Relaxed point defects in PN3I4Sr8 (R-3m)

Each is one defect in a periodic cell, named by the atoms that it adds and removes. Nearby atoms may have rearranged, and its site needn't be the most stable one. Unless it was free, the lattice is the bulk crystal's, which may come from another functional.

Te in place of one I atom (I15N12P4Sr32Te, charge +1, atomic moments summing to 1.3 μB), loosely relaxed in r2SCAN:
64
Lattice="-8.2987 -4.7912 7.7841 0 9.5825 7.7841 -8.2987 4.7912 -7.7841" pbc="T T T"
I -10.398 5.947 -3.871
I -6.248 5.93 -3.878
Sr -14.36 1.192 -1.361
Sr -10.495 1.256 -1.364
Sr -6.124 1.267 -1.386
Sr -12.428 4.561 -1.359
Sr -4.22 4.582 -1.386
Sr -10.225 8.398 -1.354
Sr -6.42 8.367 -1.354
Sr -8.281 11.756 -1.355
Sr -2.233 1.231 -1.345
Sr -8.31 4.727 -1.342
N -4.101 -0.007 0.03
N -14.558 3.525 0.023
N -10.417 3.519 -0.022
N -6.23 3.527 -0.031
N -2.077 3.518 0.034
P -4.162 7.127 0.007
N -8.328 7.162 -0.007
N -6.262 10.736 0.018
N -10.373 10.758 0.034
P -8.3 14.324 -0.018
Sr -12.43 2.3 1.377
Sr -4.163 2.358 1.357
Sr -8.336 2.519 1.419
Sr -10.241 5.847 1.396
Sr -6.423 5.846 1.433
Sr -8.269 9.521 1.386
I -10.408 1.078 3.909
I -6.232 1.077 3.908
Te -8.369 4.728 3.854
I -12.562 4.758 3.876
I -4.127 4.764 3.938
I -0.029 4.756 3.899
I -6.2 8.349 3.945
I -2.079 8.333 3.87
I -10.45 8.386 3.876
I -12.455 11.93 3.9
I -8.302 11.929 3.902
I -4.144 11.912 3.889
Sr -6.345 3.497 6.073
Sr -10.464 3.772 6.209
Sr -8.537 7.026 6.191
Sr -8.345 -0.361 6.388
Sr -12.565 7.178 6.42
Sr -3.957 7.283 6.438
N -6.7 5.596 7.428
P -4.221 2.379 7.744
N -10.469 5.946 7.754
N -12.474 9.534 7.791
P -8.288 9.482 7.779
N -5.826 6.31 8.078
Sr -12.537 4.902 9.143
Sr -10.571 8.3 9.128
Sr -8.293 -2.339 9.219
Sr -10.42 0.888 9.214
Sr -6.244 0.915 9.205
Sr -8.595 4.92 9.159
Sr -3.977 4.858 9.224
Sr -14.412 8.259 9.184
Sr -2.16 8.271 9.219
Sr -5.988 8.538 9.248
I -6.284 3.58 11.593
I -8.295 7.113 11.616

Te in place of one I atom (I15N12P4Sr32Te, charge +3), loosely relaxed in r2SCAN:
64
Lattice="-8.2987 -4.7912 7.7841 0 9.5825 7.7841 -8.2987 4.7912 -7.7841" pbc="T T T"
I -6.222 5.945 -3.883
I -8.309 9.512 -3.883
Sr -14.369 1.167 -1.365
Sr -2.272 1.156 -1.366
Sr -10.499 1.263 -1.388
Sr -6.121 1.27 -1.409
Sr -12.444 4.545 -1.365
Sr -4.181 4.598 -1.407
Sr -8.299 4.745 -1.371
Sr -8.329 11.741 -1.372
Sr -10.237 8.395 -1.343
Sr -6.375 8.379 -1.345
N -4.14 -0.007 0.025
N -10.432 3.526 0
N -6.207 3.552 -0.028
N -8.314 7.17 -0.008
N -6.247 10.722 0.001
N -2.057 3.541 0.053
Sr -4.188 2.344 1.346
Sr -12.392 2.261 1.405
Sr -8.31 2.544 1.417
Sr -10.215 5.858 1.4
Sr -6.383 5.859 1.409
Sr -8.255 9.511 1.398
Sr -2.19 5.578 1.53
I -6.26 1.045 3.947
I -2.125 1.15 3.918
I -12.525 4.757 3.883
Te -8.326 4.765 3.854
I -4.083 4.772 3.91
I -6.193 8.349 3.923
I -10.474 8.371 3.864
I -8.323 11.935 3.899
I -4.137 11.926 3.884
I -10.36 1.122 3.971
Sr -6.178 3.518 5.869
Sr -10.483 3.925 6.159
Sr -8.535 7.061 6.17
Sr -8.356 -0.493 6.377
Sr -12.607 7.236 6.402
Sr -4.085 7.214 6.457
N -6.385 5.414 7.401
N -10.415 6.007 7.72
P -0.015 9.514 7.744
N -6.303 -1.236 7.815
P -12.318 2.355 7.782
P -4.295 2.373 7.765
N -2.165 5.95 7.795
P -8.274 9.476 7.783
N -12.477 9.556 7.785
N -6.253 6.337 8.233
Sr -10.593 8.34 9.134
Sr -8.314 -2.387 9.247
Sr -12.488 4.921 9.151
Sr -3.997 4.863 9.222
Sr -8.513 5.165 9.191
Sr -14.445 8.236 9.201
Sr -2.2 8.268 9.21
Sr -6.154 0.807 9.308
Sr -5.999 8.585 9.311
I -6.317 3.554 11.531
I -10.356 3.529 11.606
I -8.325 7.117 11.663
I -4.201 7.116 11.678

Te in place of one I atom (I15N12P4Sr32Te, atomic moments summing to 0.2 μB), loosely relaxed in r2SCAN:
64
Lattice="-8.2987 -4.7912 7.7841 0 9.5825 7.7841 -8.2987 4.7912 -7.7841" pbc="T T T"
I -10.415 5.928 -3.873
I -6.24 5.934 -3.877
I -8.325 9.5 -3.883
Sr -10.488 1.248 -1.411
Sr -2.285 1.156 -1.359
Sr -6.121 1.288 -1.368
Sr -12.416 4.521 -1.374
Sr -4.196 4.602 -1.38
Sr -8.38 11.734 -1.366
Sr -14.378 1.152 -1.343
Sr -8.307 4.753 -1.335
Sr -10.288 8.398 -1.324
Sr -6.399 8.423 -1.308
P -8.327 0.013 -0.008
N -4.137 0.118 0.037
N -14.596 3.48 0.035
N -10.434 3.513 -0.016
N -6.219 3.606 -0.038
N -2.04 3.561 0.047
N -8.325 7.185 0.003
N -6.238 10.738 -0.002
P -8.341 14.284 -0.007
Sr -12.394 2.239 1.363
Sr -4.19 2.342 1.359
Sr -8.343 2.556 1.422
Sr -10.244 5.858 1.416
Sr -6.4 5.883 1.412
Sr -8.38 9.525 1.39
I -6.248 1.067 3.946
I -12.541 4.723 3.903
Te -8.334 4.773 3.851
I -4.101 4.758 3.882
I -10.458 8.376 3.878
I -6.182 8.414 3.884
I -12.5 11.881 3.897
I -8.332 11.955 3.884
I -4.143 11.954 3.885
I -10.38 1.107 3.96
Sr -6.238 3.533 6.02
Sr -10.39 3.928 6.233
Sr -8.151 7.002 6.336
Sr -8.337 -0.428 6.391
Sr -12.507 7.207 6.415
Sr -4.286 7.092 6.467
N -6.273 5.397 7.353
P -4.231 2.267 7.77
P -12.373 2.373 7.767
N -2.144 5.932 7.762
N -10.37 5.965 7.792
N -12.493 9.507 7.783
N -6.214 6.538 8.148
Sr -4.343 4.896 9.078
Sr -8.225 5.115 9.114
Sr -2.302 8.217 9.136
Sr -10.516 8.281 9.106
Sr -8.327 -2.392 9.226
Sr -6.186 0.802 9.242
Sr -12.426 4.924 9.155
Sr -14.437 8.199 9.163
Sr -10.427 0.874 9.252
Sr -6.073 8.54 9.278
I -10.362 3.54 11.618
I -6.31 3.511 11.601
I -8.331 7.111 11.685

Te in place of one I atom (I15N12P4Sr32Te, charge +2, atomic moments summing to 1.4 μB), loosely relaxed in r2SCAN:
64
Lattice="-8.2987 -4.7912 7.7841 0 9.5825 7.7841 -8.2987 4.7912 -7.7841" pbc="T T T"
I -6.242 5.936 -3.875
I -8.329 9.525 -3.888
Sr -10.495 1.259 -1.387
Sr -6.132 1.291 -1.396
Sr -12.422 4.533 -1.361
Sr -4.207 4.599 -1.4
Sr -8.32 11.74 -1.355
Sr -14.366 1.176 -1.349
Sr -2.259 1.203 -1.346
Sr -8.313 4.741 -1.348
Sr -10.252 8.397 -1.341
Sr -6.403 8.383 -1.341
N -4.131 -0.005 0.016
N -10.426 3.517 -0.009
N -2.062 3.533 0.044
N -6.213 3.556 -0.026
N -8.329 7.182 0.005
N -6.248 10.732 0.009
P -8.318 14.303 -0.026
Sr -4.179 2.371 1.344
Sr -12.403 2.264 1.381
Sr -8.34 2.546 1.416
Sr -10.241 5.851 1.407
Sr -6.407 5.86 1.418
Sr -8.283 9.504 1.396
I -6.245 1.058 3.944
I -2.121 1.156 3.917
I -12.552 4.746 3.888
Te -8.34 4.75 3.874
I -4.107 4.77 3.904
I -10.464 8.381 3.869
I -6.188 8.363 3.92
I -12.491 11.902 3.894
I -8.32 11.936 3.894
I -4.144 11.921 3.883
I -10.379 1.088 3.953
Sr -6.236 3.494 5.963
Sr -10.469 3.856 6.185
Sr -8.437 7.049 6.219
Sr -8.342 -0.441 6.381
Sr -12.574 7.217 6.41
Sr -4.038 7.271 6.437
N -6.347 5.469 7.368
N -6.295 -1.273 7.81
P -4.26 2.337 7.759
P -12.394 2.354 7.787
N -10.343 5.942 7.759
N -2.178 5.969 7.785
N -12.477 9.515 7.786
P -8.3 9.525 7.777
N -6.184 6.418 8.211
Sr -12.494 4.914 9.146
Sr -10.558 8.306 9.124
Sr -8.308 -2.382 9.238
Sr -4.085 4.869 9.173
Sr -8.478 5.024 9.179
Sr -14.435 8.235 9.193
Sr -2.202 8.256 9.205
Sr -6.197 0.825 9.253
Sr -10.442 0.851 9.251
Sr -6.018 8.607 9.282
I -10.361 3.537 11.612
I -6.305 3.547 11.559
I -8.311 7.117 11.648
